Relaxed surfaces of Ca2Ru2O7 (Fd-3m)

Miller indices refer to the conventional cell with roughly a = 10.2 Å. A slab's termination, or an adsorbate's site, needn't be the most stable one. Unless it was free, the lattice is the bulk crystal's, which may come from another functional.

A (110) slab with CO added as an adsorbate (1 C, 16 Ca, 57 O and 16 Ru atoms, net moment 2 μB), relaxed in r2SCAN with the first 28 atoms held:
90
Lattice="7.2079 0 0 0 10.202 0 0 0 30.3062" pbc="T T F"
O 2.546 9.68 5.632
O 5.19 9.103 6.38
Ca 0.045 0.164 6.785
Ru 3.763 10.127 6.768
O 4.989 1.391 6.967
O 2.229 1.281 7.227
O 7.181 2.036 8.259
Ca 5.471 7.616 8.447
O 0.131 8.998 8.372
O 3.559 9.4 8.444
O 0.024 5.861 8.53
O 3.678 6.439 8.529
Ru 1.827 2.42 8.615
Ru 5.332 2.461 8.585
O 3.58 3.094 8.69
Ca 1.824 7.515 8.667
O 5.112 1.106 9.829
O 5.804 3.826 9.802
O 1.412 3.852 9.863
O 2.088 1.219 9.997
Ca 3.586 5.071 10.231
Ru 7.185 5.132 10.192
Ru 3.602 10.147 10.346
Ca 0.029 10.04 10.388
O 1.449 6.329 10.7
O 5.82 6.365 10.716
O 2.189 8.857 10.683
O 5.042 8.88 10.666
O 3.624 0.675 12.069
O 7.204 1.241 12.074
Ca 1.769 2.578 12.117
O 3.606 3.809 12.063
O 7.187 4.386 12.097
O 3.601 6.95 12.12
Ru 1.79 7.602 12.137
Ru 5.381 7.607 12.095
O 0.002 8.302 12.109
Ca 5.415 2.546 12.172
O 1.376 6.335 13.517
O 5.774 6.339 13.541
O 2.224 8.897 13.473
O 5.052 8.898 13.517
Ru 7.2 5.044 13.865
Ca 3.641 5.074 13.893
Ru 3.601 10.156 13.927
Ca 7.172 10.173 13.904
O 5.036 1.246 14.242
O 2.223 1.254 14.28
O 1.377 3.786 14.313
O 5.753 3.788 14.271
O 7.2 1.856 15.693
Ru 1.803 2.502 15.688
Ru 5.406 2.487 15.698
O 3.599 3.204 15.702
O 7.136 5.743 15.727
O 3.617 6.339 15.714
Ca 5.416 7.631 15.7
Ca 1.847 7.668 15.689
O 0.019 8.906 15.711
O 3.62 9.495 15.682
O 2.141 1.225 17.094
O 4.999 1.244 17.058
O 1.409 3.789 17.12
O 5.77 3.776 17.138
Ca 3.607 4.995 17.438
Ru 7.134 5.052 17.474
Ca 0.032 10.123 17.552
Ru 3.652 10.182 17.591
O 1.486 6.323 17.775
O 2.205 8.912 17.889
O 5.017 8.872 17.905
O 5.827 6.272 18.066
Ca 1.799 2.424 19.099
O 3.596 0.727 19.248
Ru 1.768 7.492 19.177
O 7.128 1.296 19.315
O 0.106 8.313 19.259
Ca 5.316 2.505 19.386
O 3.478 3.876 19.413
O 0.058 4.236 19.355
O 3.608 7.132 19.545
Ru 5.476 7.774 19.46
O 1.361 6.308 20.528
C 5.181 9.095 20.766
Ru 6.992 5.022 21.011
Ca 3.589 5.255 21.013
O 5.814 6.458 21.009
O 5.584 3.936 21.358
O 5.068 9.809 21.649
O 0.914 4.614 22.243

A (110) slab with CO added as an adsorbate (1 C, 16 Ca, 57 O and 16 Ru atoms), relaxed in r2SCAN with the first 28 atoms held:
90
Lattice="7.2079 0 0 0 10.202 0 0 0 30.3062" pbc="T T F"
O 2.546 9.68 5.632
O 5.19 9.103 6.38
Ca 0.045 0.164 6.785
Ru 3.763 10.127 6.768
O 4.989 1.391 6.967
O 2.229 1.281 7.227
O 7.181 2.036 8.259
Ca 5.471 7.616 8.447
O 0.131 8.998 8.372
O 3.559 9.4 8.444
O 0.024 5.861 8.53
O 3.678 6.439 8.529
Ru 1.827 2.42 8.615
Ru 5.332 2.461 8.585
O 3.58 3.094 8.69
Ca 1.824 7.515 8.667
O 5.112 1.106 9.829
O 5.804 3.826 9.802
O 1.412 3.852 9.863
O 2.088 1.219 9.997
Ca 3.586 5.071 10.231
Ru 7.185 5.132 10.192
Ru 3.602 10.147 10.346
Ca 0.029 10.04 10.388
O 1.449 6.329 10.7
O 5.82 6.365 10.716
O 2.189 8.857 10.683
O 5.042 8.88 10.666
O 3.628 0.673 12.075
O 7.2 1.235 12.082
Ca 1.766 2.574 12.105
O 3.601 3.806 12.072
O 7.177 4.375 12.092
O 3.603 6.95 12.117
Ru 1.792 7.604 12.14
Ru 5.381 7.609 12.084
O 0.002 8.299 12.11
Ca 5.405 2.535 12.19
O 1.371 6.326 13.499
O 5.769 6.333 13.545
O 2.23 8.892 13.478
O 5.053 8.896 13.519
Ru 7.191 5.042 13.851
Ca 3.624 5.069 13.903
Ru 3.609 10.153 13.934
Ca 7.173 10.176 13.92
O 2.213 1.243 14.282
O 5.028 1.24 14.27
O 1.377 3.784 14.31
O 5.752 3.792 14.28
Ca 5.382 7.638 15.612
O 7.201 1.859 15.693
Ru 1.809 2.498 15.665
Ru 5.413 2.512 15.734
O 3.598 3.196 15.711
O 0.007 5.752 15.708
O 3.591 6.341 15.725
O 7.187 8.902 15.733
O 3.609 9.489 15.696
Ca 1.803 7.652 15.764
O 2.131 1.221 17.091
O 4.984 1.261 17.099
O 1.451 3.79 17.132
O 5.828 3.789 17.119
Ru 0.06 5.072 17.446
Ca 3.549 5.051 17.501
Ru 3.599 0.005 17.595
Ca 7.196 10.161 17.582
O 5.745 6.221 17.939
O 1.405 6.354 17.887
O 2.169 8.921 17.907
O 4.978 8.914 18
Ca 1.787 2.41 19.127
Ru 5.483 7.54 19.201
O 7.156 8.319 19.236
O 3.544 0.73 19.263
O 7.15 1.325 19.295
Ca 5.341 2.488 19.335
O 3.492 3.853 19.436
O 0.016 4.272 19.352
O 3.641 6.976 19.414
Ru 1.771 7.671 19.365
O 1.357 6.355 20.605
O 5.825 6.484 20.824
C 2.072 9.009 20.763
Ru 7.057 5.013 21.025
Ca 3.573 5.248 20.998
O 5.627 4.001 21.422
O 2.159 9.682 21.672
O 1.051 4.521 22.159

A (110) slab with CO added as an adsorbate (1 C, 16 Ca, 57 O and 16 Ru atoms), relaxed in r2SCAN with the first 28 atoms held:
90
Lattice="7.2079 0 0 0 10.202 0 0 0 30.3062" pbc="T T F"
O 2.546 9.68 5.632
O 5.19 9.103 6.38
Ca 0.045 0.164 6.785
Ru 3.763 10.127 6.768
O 4.989 1.391 6.967
O 2.229 1.281 7.227
O 7.181 2.036 8.259
Ca 5.471 7.616 8.447
O 0.131 8.998 8.372
O 3.559 9.4 8.444
O 0.024 5.861 8.53
O 3.678 6.439 8.529
Ru 1.827 2.42 8.615
Ru 5.332 2.461 8.585
O 3.58 3.094 8.69
Ca 1.824 7.515 8.667
O 5.112 1.106 9.829
O 5.804 3.826 9.802
O 1.412 3.852 9.863
O 2.088 1.219 9.997
Ca 3.586 5.071 10.231
Ru 7.185 5.132 10.192
Ru 3.602 10.147 10.346
Ca 0.029 10.04 10.388
O 1.449 6.329 10.7
O 5.82 6.365 10.716
O 2.189 8.857 10.683
O 5.042 8.88 10.666
O 3.624 0.671 12.073
O 7.201 1.237 12.079
Ca 1.767 2.573 12.11
O 3.603 3.802 12.068
O 7.183 4.383 12.098
O 3.603 6.946 12.116
Ru 1.792 7.604 12.137
Ru 5.381 7.61 12.085
O 0.003 8.299 12.11
Ca 5.409 2.538 12.184
O 1.378 6.332 13.512
O 5.773 6.337 13.545
O 2.228 8.891 13.479
O 5.054 8.895 13.518
Ru 7.197 5.05 13.862
Ca 3.633 5.073 13.886
Ru 3.607 10.157 13.934
Ca 7.172 10.175 13.913
O 2.211 1.234 14.286
O 5.03 1.238 14.255
O 1.374 3.786 14.319
O 5.756 3.792 14.282
Ca 5.395 7.64 15.613
O 7.199 1.849 15.692
Ru 1.803 2.503 15.676
Ru 5.42 2.506 15.719
O 3.596 3.192 15.696
O 7.183 5.764 15.729
O 3.603 6.339 15.717
Ca 1.834 7.678 15.699
O 7.203 8.904 15.731
O 3.62 9.486 15.697
O 2.138 1.224 17.106
O 4.986 1.261 17.084
O 1.414 3.759 17.123
O 5.763 3.783 17.134
Ca 3.567 4.945 17.412
Ru 7.202 5.049 17.454
Ru 3.619 0.025 17.603
Ca 0.016 10.168 17.564
O 1.502 6.324 17.805
O 2.188 8.932 17.916
O 5.697 6.205 17.981
O 5.01 8.934 18.005
O 0.023 8.201 19.127
Ca 1.78 2.413 19.171
Ru 1.771 7.518 19.191
Ru 5.474 7.566 19.223
O 3.578 0.757 19.263
O 7.109 1.315 19.3
Ca 5.316 2.522 19.345
O 3.469 3.908 19.424
O 0.044 4.295 19.36
O 3.626 7.139 19.543
O 1.371 6.368 20.572
O 5.817 6.498 20.846
Ru 7.031 5.03 21.032
Ca 3.546 5.262 21.023
C 0.996 1.303 21.442
O 5.606 3.999 21.404
O 0.416 0.642 22.158
O 1.008 4.607 22.202

A (110) slab with CO added as an adsorbate (1 C, 16 Ca, 57 O and 16 Ru atoms), relaxed in r2SCAN with the first 28 atoms held:
90
Lattice="7.2079 0 0 0 10.202 0 0 0 30.3062" pbc="T T F"
O 2.546 9.68 5.632
O 5.19 9.103 6.38
Ca 0.045 0.164 6.785
Ru 3.763 10.127 6.768
O 4.989 1.391 6.967
O 2.229 1.281 7.227
O 7.181 2.036 8.259
Ca 5.471 7.616 8.447
O 0.131 8.998 8.372
O 3.559 9.4 8.444
O 0.024 5.861 8.53
O 3.678 6.439 8.529
Ru 1.827 2.42 8.615
Ru 5.332 2.461 8.585
O 3.58 3.094 8.69
Ca 1.824 7.515 8.667
O 5.112 1.106 9.829
O 5.804 3.826 9.802
O 1.412 3.852 9.863
O 2.088 1.219 9.997
Ca 3.586 5.071 10.231
Ru 7.185 5.132 10.192
Ru 3.602 10.147 10.346
Ca 0.029 10.04 10.388
O 1.449 6.329 10.7
O 5.82 6.365 10.716
O 2.189 8.857 10.683
O 5.042 8.88 10.666
O 3.625 0.671 12.073
O 7.201 1.237 12.079
Ca 1.767 2.573 12.108
O 3.603 3.803 12.069
O 7.181 4.384 12.099
O 3.603 6.946 12.116
Ru 1.792 7.604 12.137
Ru 5.381 7.61 12.085
O 0.003 8.299 12.11
Ca 5.409 2.538 12.185
O 1.377 6.332 13.512
O 5.771 6.337 13.546
O 2.228 8.891 13.479
O 5.054 8.895 13.518
Ca 3.632 5.074 13.887
Ru 7.196 5.051 13.862
Ru 3.607 10.157 13.934
Ca 7.172 10.175 13.913
O 2.21 1.234 14.283
O 5.029 1.238 14.256
O 1.374 3.788 14.316
O 5.756 3.792 14.283
Ca 5.394 7.641 15.614
O 7.198 1.85 15.69
Ru 1.802 2.503 15.669
Ru 5.419 2.507 15.721
O 3.595 3.194 15.693
O 7.183 5.768 15.729
O 3.603 6.338 15.719
Ca 1.834 7.679 15.702
O 7.202 8.905 15.73
O 3.62 9.485 15.699
O 2.137 1.223 17.099
O 4.978 1.263 17.083
O 1.414 3.762 17.117
O 5.763 3.787 17.132
Ca 3.569 4.943 17.414
Ru 7.202 5.052 17.453
Ru 3.616 0.026 17.605
Ca 0.014 10.172 17.569
O 1.504 6.325 17.806
O 2.189 8.933 17.914
O 5.693 6.202 17.986
O 5.014 8.942 18.009
Ca 1.775 2.419 19.127
O 0.024 8.199 19.125
Ru 1.771 7.521 19.194
Ru 5.475 7.571 19.222
O 3.562 0.758 19.269
O 7.124 1.341 19.278
Ca 5.321 2.513 19.356
O 3.463 3.897 19.428
O 0.056 4.295 19.359
O 3.626 7.155 19.545
O 1.371 6.373 20.577
O 5.815 6.499 20.85
Ru 7.027 5.034 21.025
Ca 3.563 5.284 21.02
O 5.609 3.987 21.392
O 0.98 4.613 22.223
C 3.604 4.803 23.773
O 3.596 4.45 24.839

A (110) slab with CO added as an adsorbate (1 C, 16 Ca, 57 O and 16 Ru atoms, net moment 2 μB), relaxed in r2SCAN with the first 28 atoms held:
90
Lattice="7.2079 0 0 0 10.202 0 0 0 30.3062" pbc="T T F"
O 2.546 9.68 5.632
O 5.19 9.103 6.38
Ca 0.045 0.164 6.785
Ru 3.763 10.127 6.768
O 4.989 1.391 6.967
O 2.229 1.281 7.227
O 7.181 2.036 8.259
Ca 5.471 7.616 8.447
O 0.131 8.998 8.372
O 3.559 9.4 8.444
O 0.024 5.861 8.53
O 3.678 6.439 8.529
Ru 1.827 2.42 8.615
Ru 5.332 2.461 8.585
O 3.58 3.094 8.69
Ca 1.824 7.515 8.667
O 5.112 1.106 9.829
O 5.804 3.826 9.802
O 1.412 3.852 9.863
O 2.088 1.219 9.997
Ca 3.586 5.071 10.231
Ru 7.185 5.132 10.192
Ru 3.602 10.147 10.346
Ca 0.029 10.04 10.388
O 1.449 6.329 10.7
O 5.82 6.365 10.716
O 2.189 8.857 10.683
O 5.042 8.88 10.666
O 3.625 0.674 12.074
O 7.203 1.241 12.074
Ca 1.77 2.577 12.112
O 3.606 3.805 12.067
O 7.187 4.384 12.098
O 3.602 6.95 12.119
Ru 1.791 7.601 12.135
Ru 5.381 7.608 12.091
O 0.003 8.301 12.11
Ca 5.412 2.543 12.174
O 1.378 6.331 13.516
O 5.776 6.336 13.539
O 2.226 8.896 13.476
O 5.051 8.897 13.519
Ru 7.199 5.045 13.862
Ca 3.642 5.069 13.892
Ru 3.601 10.154 13.928
Ca 7.172 10.173 13.897
O 5.037 1.243 14.255
O 2.222 1.251 14.282
O 1.373 3.782 14.314
O 5.752 3.786 14.276
O 7.198 1.845 15.704
Ru 1.802 2.503 15.684
Ru 5.403 2.493 15.706
O 3.599 3.187 15.722
O 7.131 5.736 15.721
O 3.623 6.344 15.703
Ca 5.416 7.63 15.689
Ca 1.851 7.662 15.687
O 0.022 8.896 15.701
O 3.623 9.504 15.691
O 2.121 1.224 17.102
O 5.03 1.245 17.093
O 1.412 3.783 17.119
O 5.763 3.777 17.15
Ca 3.615 5.085 17.477
Ru 7.144 5.057 17.469
Ca 0.024 10.084 17.508
Ru 3.645 10.18 17.596
O 1.487 6.316 17.762
O 2.186 8.923 17.899
O 5.015 8.883 17.915
O 5.862 6.286 18.063
Ca 1.842 2.463 19.063
O 3.586 0.763 19.244
Ru 1.741 7.498 19.179
O 0.039 4.174 19.342
O 0.099 8.391 19.326
O 7.136 1.269 19.419
Ca 5.252 2.555 19.353
O 3.464 3.874 19.409
O 3.602 7.029 19.449
Ru 5.469 7.776 19.479
O 1.326 6.282 20.504
C 5.118 9.063 20.766
Ru 6.977 5.012 20.993
Ca 3.577 5.285 20.999
O 5.797 6.444 21.007
O 5.563 3.919 21.323
O 4.978 9.79 21.64
O 0.873 4.603 22.245

A (110) slab with H added as an adsorbate (16 Ca, 1 H, 56 O and 16 Ru atoms, net moment 1 μB), relaxed in r2SCAN with the first 28 atoms held:
89
Lattice="7.2079 0 0 0 10.202 0 0 0 30.3062" pbc="T T F"
O 2.546 9.68 5.632
O 5.19 9.103 6.38
Ca 0.045 0.164 6.785
Ru 3.763 10.127 6.768
O 4.989 1.391 6.967
O 2.229 1.281 7.227
O 7.181 2.036 8.259
Ca 5.471 7.616 8.447
O 0.131 8.998 8.372
O 3.559 9.4 8.444
O 0.024 5.861 8.53
O 3.678 6.439 8.529
Ru 1.827 2.42 8.615
Ru 5.332 2.461 8.585
O 3.58 3.094 8.69
Ca 1.824 7.515 8.667
O 5.112 1.106 9.829
O 5.804 3.826 9.802
O 1.412 3.852 9.863
O 2.088 1.219 9.997
Ca 3.586 5.071 10.231
Ru 7.185 5.132 10.192
Ru 3.602 10.147 10.346
Ca 0.029 10.04 10.388
O 1.449 6.329 10.7
O 5.82 6.365 10.716
O 2.189 8.857 10.683
O 5.042 8.88 10.666
O 3.622 0.677 12.075
O 7.2 1.231 12.087
Ca 1.76 2.582 12.103
O 3.606 3.797 12.062
O 7.187 4.383 12.093
O 3.601 6.946 12.116
Ru 1.792 7.604 12.134
Ru 5.381 7.609 12.085
O 0.002 8.299 12.112
Ca 5.414 2.541 12.177
O 1.379 6.335 13.512
O 5.767 6.333 13.539
O 2.226 8.899 13.479
O 5.046 8.897 13.517
Ru 7.204 5.045 13.867
Ca 3.624 5.068 13.875
Ru 3.599 10.172 13.921
Ca 7.165 10.175 13.921
O 2.218 1.232 14.288
O 5.028 1.232 14.272
O 1.378 3.771 14.28
O 5.752 3.786 14.28
Ca 5.409 7.607 15.583
O 7.203 1.86 15.711
Ru 1.8 2.511 15.678
Ru 5.419 2.523 15.722
O 3.594 3.197 15.698
O 7.181 5.765 15.715
O 3.597 6.336 15.709
Ca 1.818 7.657 15.688
O 7.197 8.905 15.748
O 3.641 9.427 15.718
O 2.168 1.209 17.082
O 4.965 1.25 17.078
O 1.421 3.78 17.105
O 5.765 3.785 17.137
Ca 3.575 4.956 17.404
Ru 3.611 0.002 17.498
Ru 0.001 5.055 17.463
Ca 0.005 10.173 17.586
O 1.5 6.332 17.799
O 5.696 6.206 17.984
O 2.187 8.967 17.965
O 4.993 8.973 18.091
Ca 1.763 2.46 19.117
O 0.021 8.2 19.135
Ru 1.765 7.518 19.2
Ru 5.474 7.57 19.227
O 7.135 1.359 19.279
Ca 5.365 2.58 19.346
O 3.574 0.835 19.387
O 3.468 3.919 19.419
O 0.042 4.302 19.362
O 3.619 7.151 19.574
H 3.654 0.124 20.03
O 1.366 6.364 20.581
O 5.816 6.507 20.858
Ru 7.037 5.038 21.04
Ca 3.554 5.271 21.02
O 5.604 4.006 21.412
O 1.02 4.588 22.203

A (110) slab with H added as an adsorbate (16 Ca, 1 H, 56 O and 16 Ru atoms, net moment 1 μB), relaxed in r2SCAN with the first 28 atoms held:
89
Lattice="7.2079 0 0 0 10.202 0 0 0 30.3062" pbc="T T F"
O 2.546 9.68 5.632
O 5.19 9.103 6.38
Ca 0.045 0.164 6.785
Ru 3.763 10.127 6.768
O 4.989 1.391 6.967
O 2.229 1.281 7.227
O 7.181 2.036 8.259
Ca 5.471 7.616 8.447
O 0.131 8.998 8.372
O 3.559 9.4 8.444
O 0.024 5.861 8.53
O 3.678 6.439 8.529
Ru 1.827 2.42 8.615
Ru 5.332 2.461 8.585
O 3.58 3.094 8.69
Ca 1.824 7.515 8.667
O 5.112 1.106 9.829
O 5.804 3.826 9.802
O 1.412 3.852 9.863
O 2.088 1.219 9.997
Ca 3.586 5.071 10.231
Ru 7.185 5.132 10.192
Ru 3.602 10.147 10.346
Ca 0.029 10.04 10.388
O 1.449 6.329 10.7
O 5.82 6.365 10.716
O 2.189 8.857 10.683
O 5.042 8.88 10.666
O 3.625 0.669 12.076
O 7.199 1.238 12.076
Ca 1.764 2.574 12.107
O 3.602 3.798 12.065
O 7.183 4.383 12.098
O 3.603 6.945 12.114
Ru 1.793 7.604 12.135
Ru 5.382 7.611 12.086
O 0.003 8.301 12.11
Ca 5.408 2.537 12.183
O 1.378 6.333 13.51
O 5.772 6.335 13.542
O 2.228 8.889 13.481
O 5.051 8.893 13.521
Ca 3.636 5.078 13.87
Ru 7.198 5.052 13.865
Ru 3.604 10.156 13.938
Ca 7.17 10.173 13.899
O 2.208 1.233 14.284
O 5.03 1.234 14.268
O 1.368 3.779 14.317
O 5.753 3.79 14.284
Ca 5.393 7.636 15.635
O 7.198 1.829 15.703
Ru 1.802 2.504 15.674
Ru 5.418 2.512 15.72
O 3.596 3.175 15.716
O 7.176 5.767 15.715
O 3.597 6.342 15.69
Ca 1.834 7.67 15.689
O 0.003 8.9 15.715
O 3.623 9.501 15.709
O 2.124 1.223 17.118
O 5.036 1.262 17.13
O 1.414 3.761 17.116
O 5.747 3.782 17.14
Ca 3.56 5.003 17.404
Ru 7.188 5.066 17.454
Ca 0.013 10.127 17.487
Ru 3.64 0.007 17.62
O 1.476 6.344 17.795
O 5.681 6.232 17.949
O 2.196 8.938 17.933
O 5.045 8.936 17.974
Ca 1.821 2.466 19.073
Ru 1.769 7.516 19.212
O 0.033 8.295 19.194
O 3.581 0.791 19.276
Ca 5.281 2.583 19.287
O 0.028 4.219 19.322
Ru 5.498 7.554 19.251
O 3.46 3.883 19.4
O 7.148 1.211 19.519
O 3.622 7.087 19.54
H 7.144 0.517 20.183
O 1.351 6.324 20.555
O 5.813 6.493 20.889
Ru 7.023 5.007 20.997
Ca 3.56 5.267 21.002
O 5.579 3.967 21.343
O 0.987 4.538 22.174

A (110) slab with C added as an adsorbate (1 C, 8 Ca, 28 O and 8 Ru atoms, net moment 1.6 μB), relaxed in RPBE with the first 28 atoms held:
45
Lattice="7.3347 0 0 0 10.3788 0 0 0 23.3038" pbc="T T F"
O 2.715 9.784 5.61
O 5.327 9.208 6.438
Ru 3.86 10.273 6.826
Ca 0.001 0.101 6.863
O 5.074 1.389 6.927
O 2.227 1.241 7.203
O 7.298 2.023 8.281
Ca 5.546 7.753 8.359
O 0.128 9.107 8.507
O 3.617 9.555 8.515
Ru 1.854 2.349 8.638
Ru 5.436 2.402 8.636
O 7.323 5.994 8.642
O 3.75 6.544 8.628
O 3.632 3.008 8.75
Ca 1.9 7.693 8.764
O 5.202 0.998 9.855
O 1.377 3.842 9.855
O 5.859 3.84 9.862
O 2.099 1.135 10.053
Ca 3.657 4.995 10.187
Ru 7.299 5.131 10.232
Ca 0.01 10.185 10.617
Ru 3.703 10.321 10.572
O 1.568 6.324 10.751
O 5.8 6.187 10.949
O 2.291 9.031 10.949
O 5.143 9.03 10.942
O 3.68 0.82 12.146
Ca 1.762 2.505 12.056
O 7.254 1.352 12.16
Ru 1.768 7.518 12.171
O 3.523 3.924 12.294
O 0.134 8.383 12.267
O 0 4.248 12.361
Ca 5.452 2.545 12.491
Ru 5.505 8.055 12.664
O 3.552 7.375 12.793
O 1.302 6.277 13.506
C 5.33 9.305 13.76
Ca 3.701 5.292 13.941
Ru 7.097 5.083 14.004
O 5.885 6.501 14.007
O 5.631 3.975 14.362
O 0.759 4.619 15.335

A (110) slab with C added as an adsorbate (1 C, 8 Ca, 28 O and 8 Ru atoms, net moment 1.1 μB), relaxed in RPBE with the first 28 atoms held:
45
Lattice="7.3347 0 0 0 10.3788 0 0 0 23.3038" pbc="T T F"
O 2.715 9.784 5.61
O 5.327 9.208 6.438
Ru 3.86 10.273 6.826
Ca 0.001 0.101 6.863
O 5.074 1.389 6.927
O 2.227 1.241 7.203
O 7.298 2.023 8.281
Ca 5.546 7.753 8.359
O 0.128 9.107 8.507
O 3.617 9.555 8.515
Ru 1.854 2.349 8.638
Ru 5.436 2.402 8.636
O 7.323 5.994 8.642
O 3.75 6.544 8.628
O 3.632 3.008 8.75
Ca 1.9 7.693 8.764
O 5.202 0.998 9.855
O 1.377 3.842 9.855
O 5.859 3.84 9.862
O 2.099 1.135 10.053
Ca 3.657 4.995 10.187
Ru 7.299 5.131 10.232
Ca 0.01 10.185 10.617
Ru 3.703 10.321 10.572
O 1.568 6.324 10.751
O 5.8 6.187 10.949
O 2.291 9.031 10.949
O 5.143 9.03 10.942
Ca 1.996 2.534 11.991
Ca 5.177 2.489 12.037
O 0.069 8.298 12.098
O 3.636 0.877 12.226
Ru 1.87 7.576 12.173
Ru 5.596 7.601 12.17
O 3.582 3.946 12.269
O 3.735 7.184 12.491
O 7.29 2.391 13.106
O 5.956 6.522 13.814
C 6.934 3.382 13.915
Ca 3.874 5.36 13.873
O 1.666 6.573 13.869
O 5.716 3.529 14.244
O 0.566 4.209 14.257
Ru 0.13 6.14 14.924
O 0.024 6.643 16.524

A (110) slab (16 Ca, 56 O and 16 Ru atoms, net moment 4.2 μB), relaxed in r2SCAN with the first 36 atoms held:
88
Lattice="7.2079 0 0 0 10.202 0 0 0 29.5041" pbc="T T F"
O 5.039 1.275 11.916
O 5.773 3.826 11.916
O 2.237 1.275 11.984
O 1.367 3.826 11.984
Ru 1.802 2.55 13.348
Ca 5.406 7.651 13.313
O 0 1.856 13.351
Ru 5.406 2.55 13.355
O 3.604 3.245 13.351
O 0 5.795 13.351
O 3.604 6.376 13.351
Ca 1.802 7.651 13.389
O 0 8.927 13.351
O 3.604 9.508 13.351
O 4.971 1.275 14.718
O 5.841 3.826 14.718
O 2.169 1.275 14.786
O 1.435 3.826 14.786
Ca 0.038 0 15.153
Ru 3.607 0 15.153
Ca 3.566 5.101 15.153
Ru 7.205 5.101 15.153
O 1.435 6.376 15.52
O 2.169 8.927 15.52
O 5.841 6.376 15.588
O 4.971 8.927 15.588
Ca 1.802 2.55 16.917
O 3.604 0.694 16.955
O 0 1.275 16.955
Ca 5.406 2.55 16.993
O 3.604 3.826 16.955
O 0 4.407 16.955
O 3.604 6.957 16.955
Ru 1.802 7.651 16.959
Ru 5.406 7.651 16.952
O 0 8.346 16.955
O 3.216 0.984 6.862
O 0.388 4.115 6.864
Ru 7.197 5.213 8.113
Ca 3.538 5.386 8.102
O 5.717 6.3 8.146
O 5.096 9.003 8.146
Ca 0.067 9.917 8.102
Ru 3.616 10.09 8.113
O 1.46 6.371 8.237
O 2.145 8.933 8.239
O 0.013 1.26 9.524
O 3.591 3.841 9.524
O 3.634 0.828 9.729
O 7.177 4.273 9.729
O 3.616 6.927 9.696
Ru 1.802 7.652 9.728
Ru 5.406 7.651 9.695
O 7.196 8.376 9.696
Ca 1.802 2.551 10.003
Ca 5.406 2.55 10.004
O 5.771 6.346 11.097
O 1.401 6.357 11.108
O 2.203 8.945 11.109
O 5.041 8.957 11.097
Ca 3.626 5.127 11.577
Ru 7.207 5.14 11.573
Ru 3.605 10.163 11.573
Ca 7.186 10.176 11.577
O 1.397 6.411 18.36
O 5.732 6.397 18.397
O 2.207 8.892 18.36
O 5.08 8.905 18.398
Ca 3.593 5.132 18.75
Ca 0.011 10.171 18.749
Ru 7.2 5.213 18.847
Ru 3.612 10.09 18.846
O 2.139 1.153 19.245
O 5.079 1.156 19.236
O 1.465 3.948 19.245
O 5.733 3.945 19.236
O 7.207 1.894 20.16
O 3.605 3.207 20.16
Ru 1.802 2.55 20.419
Ru 5.406 2.55 20.426
O 7.184 5.905 20.519
Ca 1.802 7.651 20.485
Ca 5.406 7.651 20.465
O 3.628 9.398 20.519
O 3.538 6.447 20.605
O 0.066 8.857 20.605
O 1.802 2.55 22.071
O 5.406 2.551 22.078
